Relaxed point defects in BiIr5Al6Zn6O24 (P-3m1)

Each is one defect in a periodic cell, named by the atoms that it adds and removes. Nearby atoms may have rearranged, and its site needn't be the most stable one. Unless it was free, the lattice is the bulk crystal's, which may come from another functional.

O in place of one Bi atom (Al18Bi2Ir15O73Zn18, charge -3), loosely relaxed in r2SCAN:
126
Lattice="8.7911 5.0756 0 0 10.1511 0 0 0 15.205" pbc="T T T"
Bi 2.997 5.045 0.028
Bi 5.855 10.165 0.012
Zn 6.198 13.578 0.517
Zn 0.012 3.273 0.703
Zn 2.823 8.5 0.674
O 5.842 6.792 1.441
O 2.984 11.859 1.433
O 0.014 1.589 1.553
O 1.551 4.249 1.609
O 4.377 4.268 1.609
O 0.027 6.644 1.572
O 2.935 6.686 1.607
O 1.427 9.335 1.623
O 4.465 9.346 1.597
O 7.274 9.328 1.61
O 5.909 11.78 1.605
O 7.372 4.258 1.722
Al 7.394 5.906 2.432
Al 0.028 8.499 2.44
Al 1.438 10.97 2.407
Al 2.966 3.364 2.552
Al 1.465 5.904 2.6
Al 4.427 5.927 2.557
Al 5.869 8.44 2.554
Al 4.41 11.016 2.551
Al 7.367 10.983 2.597
O 0.037 0.025 3.572
O 1.644 2.438 3.558
O 2.945 5.07 3.585
O 5.864 5.288 3.6
O 1.331 7.514 3.613
O 4.542 7.542 3.589
O 7.185 7.517 3.571
O 5.877 10.147 3.58
O 2.961 10.347 3.575
O 4.277 12.608 3.593
O 7.503 12.579 3.618
O 0.019 5.192 3.662
Zn 5.919 3.421 4.206
Zn 0.025 3.314 4.293
Zn 2.909 8.496 4.265
Ir 2.938 1.697 4.958
Ir 0.017 6.765 4.991
Ir 5.871 6.789 4.966
Zn 0.006 0.015 5.495
Zn 2.938 5.09 5.559
Zn 5.868 10.169 5.556
O 1.581 0.93 6.319
O 2.924 3.261 6.328
O 4.514 6.017 6.329
O 7.219 6.007 6.324
O 0.003 8.346 6.326
O 5.86 8.347 6.343
O 4.282 11.074 6.334
O 7.445 11.075 6.349
O 0 3.389 6.384
O 5.863 3.404 6.376
O 1.364 5.995 6.364
O 2.924 8.48 6.375
Ir 1.463 2.546 7.601
Ir 4.393 2.555 7.588
Ir 0 5.085 7.617
Ir 5.862 5.095 7.588
Ir 1.461 7.637 7.607
Ir 4.388 7.636 7.602
Ir 7.326 7.625 7.604
Ir 2.922 10.168 7.598
Ir 7.327 12.712 7.597
O 2.929 1.707 8.831
O 4.492 4.193 8.844
O 0 6.782 8.839
O 5.853 6.79 8.83
O 1.345 4.165 8.882
O 7.206 4.187 8.868
O 2.922 6.926 8.879
O 8.789 6.913 8.876
O 7.433 9.248 8.879
O 1.567 9.267 8.875
O 4.268 9.258 8.874
O 5.859 11.995 8.861
Zn 2.916 5.098 9.644
Zn 5.851 10.172 9.64
Zn 8.781 5.101 9.689
Ir 5.837 3.408 10.207
Ir 2.912 8.486 10.237
Ir 8.782 8.46 10.245
Zn 2.878 1.702 10.901
Zn 5.869 6.803 10.897
Zn 8.776 11.89 10.936
O 1.287 2.63 11.64
O 4.509 2.635 11.576
O 5.821 4.937 11.58
O 2.905 5.095 11.622
O 8.775 5.116 11.627
O 1.607 7.736 11.629
O 4.235 7.719 11.608
O 7.469 7.716 11.632
O 2.918 10.001 11.627
O 8.782 9.996 11.61
O 5.841 10.164 11.613
O 7.137 12.803 11.58
Al 1.441 4.226 12.649
Al 4.37 4.238 12.616
Al 4.381 9.317 12.643
Al 7.316 9.307 12.633
Al 5.848 11.879 12.623
Al 7.274 4.346 12.675
Al 2.909 6.804 12.656
Al 8.774 6.74 12.826
Al 1.463 9.403 12.751
O 8.724 13.658 13.408
O 2.914 3.451 13.58
O 1.521 5.878 13.608
O 4.326 5.907 13.579
O 7.37 5.89 13.626
O 5.843 8.538 13.59
O 4.45 10.978 13.592
O 7.255 10.955 13.563
O 1.37 0.813 13.66
O 5.803 3.405 13.683
O 2.927 8.47 13.751
O 8.776 8.501 13.768
Zn 2.837 1.646 14.538
Zn 5.939 6.737 14.54
Zn 0.013 6.536 14.679
O 8.448 13.465 14.85

O in place of one Bi atom (Al18Bi2Ir15O73Zn18, charge -5), loosely relaxed in r2SCAN:
126
Lattice="8.7911 5.0756 0 0 10.1511 0 0 0 15.205" pbc="T T T"
Bi 2.807 5.177 0.047
Bi 6.204 10.498 0.049
O 7.597 12.42 0.129
Zn 5.948 13.564 0.59
Zn 0.019 3.299 0.732
Zn 2.96 8.537 0.681
Al 8.611 13.371 1.291
O 5.83 6.808 1.425
O 1.321 9.271 1.378
O 2.956 11.823 1.418
O 0.01 1.582 1.495
O 4.314 4.263 1.471
O 4.546 9.385 1.487
O 7.318 4.363 1.571
O 1.539 4.244 1.665
O 2.962 6.719 1.677
O 7.321 9.37 1.67
O 5.833 11.774 1.806
O 0.137 6.689 1.986
Al 1.366 10.881 2.385
Al 2.947 3.311 2.518
Al 4.449 5.918 2.524
Al 7.431 5.9 2.465
Al 5.867 8.443 2.501
Al 4.389 10.953 2.554
Al 1.523 5.899 2.797
Al 7.39 10.982 2.786
O 1.64 2.407 3.538
O 7.166 7.508 3.546
O 2.904 10.28 3.518
O 0.023 0.221 3.599
O 3.05 4.952 3.554
O 5.87 5.251 3.566
O 4.575 7.522 3.568
O 5.801 10.021 3.612
O 4.22 12.573 3.59
O 0.038 5.098 3.83
O 7.249 12.328 3.979
O 1.689 7.175 4.068
Zn 5.855 3.403 4.248
Zn 0.019 3.213 4.302
Zn 2.987 8.492 4.33
Ir 5.878 6.765 4.947
Ir 2.901 11.806 4.936
Ir 0.032 6.709 5.11
Zn 2.943 5.116 5.503
Zn 0.004 10.113 5.461
Zn 5.856 10.18 5.544
O 1.563 0.906 6.341
O 2.925 3.237 6.284
O 4.524 6.004 6.333
O 7.222 5.988 6.328
O 5.861 8.325 6.323
O 4.259 11.072 6.342
O 0 3.372 6.4
O 5.845 3.421 6.418
O 0.013 8.34 6.38
O 2.954 8.5 6.438
O 7.377 11.063 6.43
O 1.432 5.97 6.455
Ir 1.467 2.543 7.587
Ir 4.383 2.564 7.588
Ir 0 5.077 7.625
Ir 5.866 5.1 7.599
Ir 1.483 7.642 7.639
Ir 4.407 7.632 7.609
Ir 7.327 7.613 7.592
Ir 2.919 10.17 7.617
Ir 7.318 12.722 7.623
O 4.493 4.196 8.85
O 0.003 6.78 8.833
O 5.871 6.791 8.85
O 2.922 1.717 8.851
O 0.006 1.833 8.855
O 1.374 4.169 8.866
O 7.226 4.214 8.889
O 2.951 6.94 8.909
O 7.424 9.238 8.868
O 1.574 9.279 8.913
O 4.285 9.262 8.861
O 5.839 12.023 8.881
Zn 2.937 5.104 9.645
Zn 5.848 10.18 9.607
Zn 0 0.046 9.714
Ir 0.012 3.387 10.217
Ir 5.851 3.454 10.222
Ir 2.948 8.514 10.255
Zn 2.889 1.702 10.9
Zn 0.01 6.84 10.875
Zn 5.885 6.807 10.893
O 0.028 4.933 11.533
O 5.759 10.152 11.537
O 0.012 0.141 11.627
O 1.322 2.672 11.612
O 4.498 2.668 11.563
O 5.861 4.973 11.596
O 2.972 5.111 11.601
O 4.272 7.738 11.623
O 7.48 7.739 11.6
O 1.627 7.764 11.612
O 7.189 12.867 11.568
O 2.934 10.021 11.651
Al 5.819 11.9 12.547
Al 1.47 4.251 12.611
Al 2.96 6.834 12.629
Al 7.289 9.301 12.572
Al 4.407 4.282 12.658
Al 4.408 9.347 12.719
Al 0.007 1.713 12.821
Al 7.348 4.367 12.768
Al 1.463 9.463 12.765
O 7.234 10.957 13.264
O 1.534 5.93 13.461
O 0.044 8.745 13.546
O 1.427 0.91 13.635
O 5.799 3.449 13.629
O 2.929 3.528 13.62
O 4.311 5.931 13.638
O 7.381 5.972 13.633
O 5.881 8.624 13.632
O 4.51 11.02 13.629
O 0.01 3.48 13.727
O 2.969 8.486 13.747
Zn 8.749 11.984 13.882
Zn 2.898 1.684 14.552
Zn 5.942 6.822 14.555

Zn in place of one O atom (Al18Bi3Ir15O71Zn19, charge +2), loosely relaxed in r2SCAN:
126
Lattice="8.7911 5.0756 0 0 10.1511 0 0 0 15.205" pbc="T T T"
Zn 0.046 3.368 0.649
Zn 3.006 8.411 0.645
Zn 5.954 13.512 0.646
O 4.434 4.285 1.531
O 0.077 6.688 1.467
O 5.975 6.759 1.462
O 1.445 9.264 1.533
O 3.006 11.813 1.546
O 3 6.641 1.57
O 4.511 9.316 1.631
O 7.336 9.31 1.604
O 5.919 11.753 1.633
O 7.482 14.399 1.571
O 0.186 1.689 1.859
O 1.572 4.088 1.854
Al 4.5 5.924 2.539
Al 0.059 8.385 2.543
Al 5.914 8.408 2.535
Al 7.406 10.99 2.538
Al 3.217 3.369 2.559
Al 1.566 5.886 2.631
Al 7.419 5.868 2.636
Al 1.628 10.78 2.563
Al 4.475 10.961 2.608
Zn 0.859 2.919 3.513
O 3.073 5.079 3.573
O 0.04 5.189 3.632
O 5.943 5.222 3.601
O 1.388 7.483 3.602
O 4.598 7.511 3.568
O 7.245 7.533 3.629
O 0.075 10.043 3.576
O 5.985 10.089 3.615
O 3.017 10.272 3.635
O 4.343 12.567 3.635
O 7.524 12.578 3.57
Zn 2.997 8.398 4.372
Zn 5.953 13.52 4.373
Ir 2.727 1.819 4.83
Zn 7.835 9.009 4.845
Ir 0.029 6.762 4.988
Ir 5.883 6.759 4.99
Zn 2.928 5.114 5.57
Zn 8.761 5.069 5.571
Zn 5.696 10.257 5.626
O 4.148 11.151 6.226
O 1.508 0.989 6.276
O 2.837 3.287 6.277
O 4.516 6.017 6.328
O 5.871 8.371 6.295
O 7.417 11.046 6.298
O 8.777 13.393 6.325
O 5.856 3.394 6.374
O 1.339 6.001 6.373
O 7.2 6.006 6.372
O 2.928 8.474 6.374
O 8.679 8.533 6.49
Ir 4.336 2.575 7.546
Ir 2.877 10.201 7.544
Ir 1.415 2.577 7.603
Ir 5.838 5.083 7.612
Ir 1.457 7.645 7.612
Ir 4.386 7.636 7.604
Ir 7.308 12.703 7.604
Ir 7.274 7.625 7.667
Ir 8.765 10.201 7.668
O 2.883 1.73 8.765
O 5.811 6.754 8.844
O 4.227 9.288 8.836
O 8.788 11.907 8.843
O 5.802 12.014 8.836
O 1.326 4.191 8.893
O 4.494 4.15 8.872
O 7.19 4.165 8.863
O 2.928 6.936 8.864
O 8.762 6.926 8.892
O 1.59 9.276 8.871
O 7.412 9.266 8.915
Zn 2.935 5.104 9.637
Zn 8.778 5.078 9.637
Zn 5.814 10.192 9.634
Ir 5.849 3.391 10.222
Ir 2.926 8.485 10.223
Ir 8.78 8.478 10.24
Zn 2.933 1.707 10.838
Zn 0.007 6.793 10.866
Zn 5.849 6.768 10.867
O 1.327 2.63 11.599
O 0.009 4.926 11.623
O 5.852 4.917 11.632
O 2.95 5.096 11.635
O 1.607 7.719 11.634
O 4.249 7.694 11.622
O 7.469 7.699 11.623
O 2.947 10.008 11.609
O 0.003 10.143 11.636
O 5.871 10.159 11.626
O 4.542 12.767 11.61
O 7.197 12.794 11.623
Al 0.008 1.697 12.591
Al 1.476 4.239 12.591
Al 4.407 4.221 12.627
Al 7.317 4.236 12.637
Al 2.931 6.791 12.637
Al 1.491 9.32 12.628
Al 4.404 9.305 12.615
Al 7.334 9.313 12.611
Al 5.879 11.855 12.615
O 2.948 3.451 13.567
O 1.541 5.904 13.589
O 7.39 5.884 13.588
O 5.873 8.53 13.596
O 1.427 10.967 13.568
O 4.495 10.954 13.603
O 7.284 10.97 13.597
O 4.278 5.852 13.714
O 0.013 8.616 13.717
O 0.035 3.375 13.78
O 2.954 8.469 13.758
O 5.876 13.529 13.758
Zn 2.966 11.835 14.423
Zn 0.019 6.788 14.497
Zn 5.866 6.762 14.498
Bi 0.023 0.129 15.197
Bi 2.844 5.01 15.195
Bi 5.896 10.144 15.194

Zn in place of one O atom (Al18Bi3Ir15O71Zn19, charge -2), loosely relaxed in r2SCAN:
126
Lattice="8.7911 5.0756 0 0 10.1511 0 0 0 15.205" pbc="T T T"
Bi 0.029 0.488 0.018
Bi 2.503 4.809 0.022
Zn 2.962 8.358 0.661
Zn 5.968 13.569 0.658
Zn 0.237 3.274 0.922
O 5.797 6.806 1.316
O 8.719 11.911 1.306
O 4.389 4.248 1.522
O 1.451 9.326 1.511
O 4.532 9.321 1.531
O 5.921 11.731 1.53
O 7.492 4.359 1.569
O 2.914 6.578 1.585
O 3.047 11.789 1.622
O 7.363 9.296 1.676
O 0.243 1.607 2.141
O 1.686 4.079 2.171
Al 4.495 5.915 2.439
Al 0.064 8.396 2.437
Al 5.886 8.384 2.487
Al 7.416 11.035 2.482
Al 3.288 3.32 2.64
Al 1.698 10.749 2.637
Al 4.517 10.938 2.552
Al 1.694 5.843 2.813
Al 7.51 5.798 2.791
O 0.039 5.444 3.533
O 7.041 7.421 3.541
O 4.555 7.493 3.526
O 7.522 12.634 3.522
O 5.922 5.202 3.572
O 1.396 7.523 3.574
O 5.951 10.111 3.575
O 3.12 10.189 3.628
O 4.474 12.52 3.637
O 3.202 5.12 3.693
O 0.106 9.926 3.678
Zn 1.066 2.797 3.833
Zn 3.012 8.367 4.385
Zn 6 13.538 4.387
Zn 8.075 8.881 4.694
Ir 2.922 1.707 4.86
Ir 5.809 6.726 4.968
Ir 0.02 6.852 4.965
Zn 0.016 0.037 5.629
Zn 2.911 5.057 5.638
Zn 5.822 10.188 5.569
O 2.944 3.217 6.303
O 5.823 8.317 6.303
O 1.623 11.083 6.301
O 7.442 11.12 6.304
O 5.87 3.4 6.375
O 1.334 6.043 6.355
O 4.479 5.992 6.386
O 7.167 5.988 6.356
O 2.931 8.462 6.375
O 4.351 11.034 6.42
O 8.782 13.443 6.384
O 8.7 8.521 6.62
Ir 1.463 2.548 7.582
Ir 4.402 2.543 7.591
Ir 5.828 5.074 7.622
Ir 4.366 7.618 7.622
Ir 7.257 7.613 7.648
Ir 1.46 7.659 7.621
Ir 2.938 10.16 7.59
Ir 8.766 10.225 7.647
Ir 7.317 12.731 7.622
O 1.347 4.193 8.844
O 8.771 6.902 8.844
O 2.974 11.829 8.805
O 4.481 4.165 8.895
O 7.183 4.18 8.898
O 5.751 6.72 8.857
O 2.911 6.932 8.896
O 4.248 9.246 8.899
O 1.572 9.28 8.893
O 7.386 9.281 8.86
O 5.85 12.017 8.897
O 8.788 11.977 8.856
Zn 2.916 5.103 9.637
Zn 8.77 5.09 9.637
Zn 5.816 10.191 9.633
Ir 8.767 8.483 10.141
Ir 5.835 3.412 10.257
Ir 2.901 8.483 10.257
Zn 2.97 11.832 10.826
Zn 5.758 6.743 10.857
Zn 8.77 11.956 10.856
O 1.355 2.61 11.438
O 7.373 7.687 11.425
O 8.757 10.086 11.427
O 4.537 2.628 11.642
O 2.889 5.108 11.601
O 8.752 5.106 11.603
O 4.194 7.687 11.641
O 2.932 10 11.641
O 5.824 10.182 11.604
O 7.173 12.841 11.644
O 5.81 4.925 11.659
O 1.577 7.748 11.66
Al 1.388 4.246 12.467
Al 8.747 6.838 12.469
Al 7.324 9.314 12.476
Al 4.362 4.261 12.67
Al 7.307 4.275 12.692
Al 2.893 6.775 12.693
Al 1.434 9.335 12.667
Al 4.375 9.306 12.651
Al 5.858 11.875 12.652
O 8.741 8.494 13.326
O 1.398 0.852 13.492
O 2.898 3.456 13.493
O 5.847 8.511 13.509
O 7.282 10.996 13.508
O 1.461 5.896 13.556
O 7.354 5.949 13.558
O 4.192 5.834 13.69
O 4.505 10.944 13.675
O 8.776 13.779 13.706
O 5.859 3.401 13.775
O 2.923 8.468 13.775
Zn 2.918 1.71 14.406
Zn 5.744 6.742 14.485
Zn 8.759 11.966 14.485
Bi 6.06 10.046 15.164

Zn in place of one O atom (Al18Bi3Ir15O71Zn19, charge -4, atomic moments summing to 2 μB), loosely relaxed in r2SCAN:
126
Lattice="8.7911 5.0756 0 0 10.1511 0 0 0 15.205" pbc="T T T"
Bi 0.003 0.468 0.004
Bi 2.534 4.845 0.002
Zn 0.099 3.319 0.733
Zn 5.865 3.413 0.695
Zn 2.904 8.444 0.695
O 5.771 6.758 1.36
O 3.009 11.8 1.401
O 8.757 11.924 1.359
O 4.265 4.257 1.534
O 7.407 4.34 1.549
O 2.875 6.641 1.544
O 4.51 9.338 1.514
O 1.377 9.406 1.54
O 5.891 11.727 1.515
O 7.328 9.302 1.815
O 0.005 1.658 1.978
O 1.495 4.239 1.966
Al 4.384 5.918 2.469
Al 4.415 10.986 2.495
Al 8.788 13.545 2.47
Al 3.019 3.379 2.643
Al 5.804 8.44 2.578
Al 7.313 11.052 2.58
Al 7.318 5.841 2.674
Al 1.528 5.966 2.668
Al 1.511 10.92 2.651
O 6.972 7.419 3.537
O 4.472 7.507 3.543
O 8.783 10.55 3.535
O 7.457 12.672 3.543
O 1.837 2.324 3.559
Zn 0.02 3.368 3.567
O 3.018 5.12 3.636
O 5.801 5.199 3.558
O 1.329 7.599 3.557
O 0.005 10.048 3.644
O 5.82 10.173 3.575
O 3.007 10.257 3.573
O 4.342 12.57 3.572
Zn 2.935 8.441 4.379
Zn 5.88 13.537 4.379
Ir 5.752 6.716 4.973
Ir 3.049 11.775 4.993
Ir 8.782 11.958 4.972
Zn 0 0.086 5.611
Zn 2.856 5.031 5.602
Zn 5.935 10.107 5.564
Zn 0.001 3.382 5.781
O 2.998 3.188 6.344
O 7.118 5.968 6.338
O 1.323 6.076 6.337
O 5.784 8.274 6.332
O 1.669 11.037 6.345
O 7.448 11.155 6.332
O 5.856 3.39 6.358
O 4.432 5.954 6.393
O 2.923 8.462 6.358
O 4.368 11.013 6.406
O 8.781 13.483 6.391
Ir 1.439 2.554 7.544
Ir 7.334 7.638 7.54
Ir 8.775 10.134 7.541
Ir 5.816 5.072 7.652
Ir 4.361 7.591 7.653
Ir 1.446 7.653 7.65
Ir 2.97 10.142 7.658
Ir 4.424 12.66 7.657
Ir 7.328 12.729 7.652
O 1.36 4.182 8.841
O 8.78 6.884 8.841
O 7.404 9.261 8.843
O 4.495 4.118 8.924
O 7.16 4.196 8.924
O 2.876 6.929 8.925
O 4.279 9.188 8.936
O 1.61 9.274 8.924
O 5.904 12.004 8.936
O 5.502 6.571 9.008
O 3.279 11.642 9.018
O 8.782 12.248 9.006
Zn 2.937 5.095 9.631
Zn 5.831 10.169 9.634
Zn 8.778 15.213 9.631
Ir 8.774 8.47 10.128
Ir 5.849 3.395 10.298
Ir 2.915 8.465 10.297
Zn 5.753 6.726 10.902
Zn 2.999 11.804 10.912
Zn 8.774 11.96 10.902
O 1.369 2.595 11.438
O 7.374 7.672 11.427
O 8.766 10.083 11.427
O 2.903 5.087 11.618
O 8.768 5.097 11.617
O 5.837 10.166 11.628
O 5.807 4.9 11.702
O 1.591 7.749 11.701
O 4.195 7.68 11.701
O 2.95 9.971 11.7
O 4.562 12.763 11.7
O 7.169 12.831 11.701
Al 1.402 4.225 12.457
Al 8.765 6.828 12.457
Al 7.336 9.302 12.456
Al 4.36 4.231 12.698
Al 7.308 4.266 12.707
Al 2.89 6.767 12.707
Al 1.446 9.336 12.698
Al 4.386 9.295 12.696
Al 5.866 11.858 12.697
O 8.752 8.484 13.3
O 1.423 0.861 13.515
O 2.898 3.414 13.515
O 1.45 5.9 13.536
O 7.338 5.947 13.535
O 5.858 8.492 13.531
O 7.297 10.984 13.532
O 4.192 5.822 13.713
O 4.549 10.909 13.732
O 8.776 13.761 13.709
O 5.849 3.394 13.822
O 2.915 8.465 13.822
Zn 5.752 6.729 14.505
Zn 2.959 11.828 14.545
Zn 8.771 11.96 14.505
Bi 6.128 9.998 15.191

Zn in place of one O atom (Al18Bi3Ir15O71Zn19, charge +1, atomic moments summing to 0.8 μB), loosely relaxed in r2SCAN:
126
Lattice="8.7911 5.0756 0 0 10.1511 0 0 0 15.205" pbc="T T T"
Zn 2.989 8.411 0.644
Zn 5.942 13.524 0.644
Zn 0.05 3.366 0.708
O 0.06 6.729 1.427
O 5.933 6.752 1.425
O 4.412 4.283 1.525
O 1.436 9.28 1.527
O 3.009 11.809 1.518
O 2.979 6.644 1.57
O 4.507 9.315 1.594
O 7.324 9.317 1.607
O 5.916 11.757 1.594
O 7.466 14.417 1.571
O 0.176 1.674 1.846
O 1.579 4.101 1.848
Al 4.481 5.924 2.536
Al 0.049 8.401 2.538
Al 5.89 8.41 2.53
Al 7.392 11.012 2.532
Al 3.202 3.359 2.569
Al 1.55 5.896 2.638
Al 7.399 5.878 2.638
Al 1.629 10.791 2.571
Al 4.483 10.956 2.588
Zn 0.918 2.869 3.613
O 3.057 5.081 3.576
O 5.913 5.218 3.592
O 0.02 5.312 3.594
O 1.376 7.512 3.592
O 4.566 7.509 3.561
O 7.142 7.496 3.594
O 0.067 10.056 3.577
O 5.956 10.106 3.58
O 3.04 10.245 3.601
O 4.378 12.561 3.6
O 7.51 12.609 3.563
Zn 2.987 8.399 4.383
Zn 5.948 13.531 4.383
Ir 2.785 1.786 4.794
Zn 8.002 8.925 4.789
Ir 5.843 6.744 4.99
Ir 0.02 6.812 4.994
Zn 2.911 5.096 5.576
Zn 8.773 5.104 5.576
Zn 5.758 10.22 5.598
O 1.558 0.97 6.274
O 2.88 3.259 6.272
O 5.857 8.343 6.313
O 4.221 11.109 6.281
O 7.433 11.075 6.314
O 5.864 3.398 6.379
O 1.331 6.018 6.37
O 4.493 6 6.355
O 7.184 6.009 6.37
O 2.93 8.467 6.378
O 8.783 13.431 6.353
O 8.68 8.536 6.562
Ir 1.435 2.568 7.593
Ir 4.364 2.561 7.555
Ir 5.835 5.08 7.619
Ir 4.374 7.631 7.613
Ir 1.457 7.65 7.617
Ir 2.905 10.183 7.556
Ir 7.314 12.714 7.61
Ir 7.277 7.624 7.677
Ir 8.767 10.21 7.676
O 2.913 1.714 8.775
O 1.333 4.183 8.889
O 4.492 4.15 8.882
O 7.192 4.177 8.88
O 5.793 6.743 8.855
O 2.918 6.928 8.881
O 8.776 6.923 8.889
O 1.592 9.278 8.882
O 4.242 9.274 8.857
O 7.417 9.265 8.921
O 8.79 11.931 8.856
O 5.823 12.013 8.856
Zn 2.933 5.097 9.638
Zn 8.786 5.082 9.638
Zn 5.821 10.19 9.634
Ir 5.85 3.396 10.23
Ir 2.926 8.482 10.229
Ir 8.787 8.472 10.231
Zn 2.941 1.7 10.827
Zn 0.006 6.794 10.869
Zn 5.847 6.766 10.868
O 1.333 2.626 11.597
O 0.009 4.923 11.614
O 5.849 4.919 11.636
O 2.945 5.089 11.636
O 1.605 7.719 11.635
O 4.246 7.689 11.625
O 7.471 7.698 11.613
O 2.946 10.007 11.613
O 0.005 10.149 11.635
O 5.868 10.158 11.625
O 4.54 12.766 11.614
O 7.196 12.797 11.625
Al 0.009 1.701 12.596
Al 1.472 4.234 12.596
Al 4.403 4.22 12.633
Al 7.319 4.24 12.639
Al 2.926 6.785 12.639
Al 1.487 9.321 12.632
Al 4.402 9.303 12.616
Al 7.337 9.31 12.606
Al 5.877 11.855 12.616
O 2.946 3.444 13.573
O 1.528 5.905 13.58
O 7.383 5.892 13.58
O 5.871 8.521 13.578
O 1.429 10.971 13.573
O 4.494 10.952 13.605
O 7.288 10.974 13.579
O 4.272 5.851 13.703
O 0.01 8.617 13.702
O 0.031 3.377 13.769
O 2.948 8.467 13.756
O 5.873 13.532 13.756
Zn 2.969 11.832 14.45
Zn 0.013 6.796 14.503
Zn 5.852 6.759 14.501
Bi 0.015 0.139 15.195
Bi 2.826 5.009 15.193
Bi 5.914 10.131 15.178

Zn in place of one O atom (Al18Bi3Ir15O71Zn19, charge -1, atomic moments summing to 0.8 μB), loosely relaxed in r2SCAN:
126
Lattice="8.7911 5.0756 0 0 10.1511 0 0 0 15.205" pbc="T T T"
Bi 0.039 0.46 0.002
Bi 2.549 4.822 0.004
Zn 2.978 8.366 0.663
Zn 5.971 13.556 0.662
Zn 0.236 3.266 0.842
O 0 6.772 1.38
O 5.878 6.777 1.387
O 4.404 4.255 1.53
O 1.454 9.304 1.523
O 2.944 6.588 1.589
O 4.537 9.313 1.563
O 5.931 11.733 1.563
O 7.497 14.477 1.581
O 7.378 9.287 1.686
O 3.045 11.788 1.659
O 0.238 1.618 2.138
O 1.664 4.077 2.153
Al 4.504 5.915 2.467
Al 0.068 8.386 2.464
Al 5.91 8.387 2.505
Al 7.423 11.011 2.501
Al 3.288 3.332 2.639
Al 1.694 10.732 2.637
Al 4.516 10.938 2.577
Al 1.665 5.848 2.772
Al 7.492 5.812 2.76
O 4.577 7.5 3.543
O 7.525 12.608 3.541
O 5.938 5.21 3.594
O 0.031 5.36 3.614
O 1.397 7.499 3.593
O 7.11 7.466 3.618
O 5.971 10.099 3.59
Zn 1.017 2.807 3.708
O 3.183 5.116 3.686
O 0.1 9.936 3.676
O 3.106 10.2 3.661
O 4.453 12.527 3.664
Zn 3.015 8.362 4.395
Zn 6 13.531 4.395
Zn 8.046 8.908 4.712
Ir 2.856 1.745 4.854
Ir 5.822 6.733 4.988
Ir 0.021 6.839 4.987
Zn 2.926 5.089 5.63
Zn 8.788 5.096 5.622
Zn 5.786 10.208 5.574
O 1.583 0.953 6.293
O 2.906 3.244 6.293
O 5.832 8.338 6.303
O 7.429 11.102 6.303
O 5.867 3.401 6.384
O 1.335 6.032 6.368
O 4.49 6 6.386
O 7.176 5.996 6.369
O 2.929 8.463 6.384
O 4.287 11.072 6.354
O 8.78 13.435 6.384
O 8.669 8.541 6.544
Ir 1.436 2.566 7.577
Ir 4.377 2.556 7.576
Ir 5.831 5.077 7.629
Ir 4.367 7.628 7.623
Ir 7.259 7.625 7.646
Ir 1.459 7.656 7.628
Ir 2.915 10.175 7.576
Ir 8.757 10.22 7.646
Ir 7.31 12.724 7.622
O 2.918 1.71 8.764
O 1.338 4.199 8.842
O 5.78 6.739 8.845
O 8.763 6.908 8.841
O 8.786 11.943 8.844
O 4.477 4.162 8.884
O 7.186 4.176 8.891
O 2.916 6.931 8.89
O 1.574 9.285 8.884
O 4.239 9.267 8.876
O 7.378 9.286 8.862
O 5.826 12.015 8.875
Zn 2.916 5.103 9.639
Zn 8.769 5.09 9.639
Zn 5.806 10.195 9.639
Ir 8.762 8.485 10.145
Ir 5.835 3.407 10.243
Ir 2.906 8.486 10.243
Zn 2.962 11.836 10.816
Zn 5.768 6.747 10.855
Zn 8.772 11.946 10.854
O 1.352 2.613 11.433
O 7.38 7.686 11.435
O 8.763 10.081 11.436
O 4.535 2.623 11.625
O 5.815 4.922 11.646
O 2.901 5.115 11.6
O 8.752 5.095 11.601
O 1.584 7.745 11.647
O 4.2 7.689 11.632
O 2.936 10.004 11.624
O 5.826 10.181 11.609
O 7.173 12.835 11.632
Al 1.397 4.244 12.475
Al 8.753 6.833 12.474
Al 7.329 9.313 12.485
Al 4.376 9.307 12.647
Al 5.859 11.875 12.647
Al 4.371 4.255 12.656
Al 7.305 4.266 12.684
Al 2.898 6.781 12.686
Al 1.442 9.33 12.655
O 8.749 8.492 13.338
O 1.397 0.842 13.479
O 2.908 3.462 13.479
O 5.849 8.512 13.52
O 7.283 10.996 13.519
O 1.476 5.899 13.555
O 7.36 5.938 13.556
O 4.205 5.835 13.697
O 4.502 10.946 13.668
O 8.781 13.764 13.703
O 5.86 3.397 13.766
O 2.927 8.469 13.766
Zn 2.9 1.721 14.39
Zn 5.774 6.747 14.48
Zn 8.774 11.943 14.481
Bi 6.046 10.055 15.168
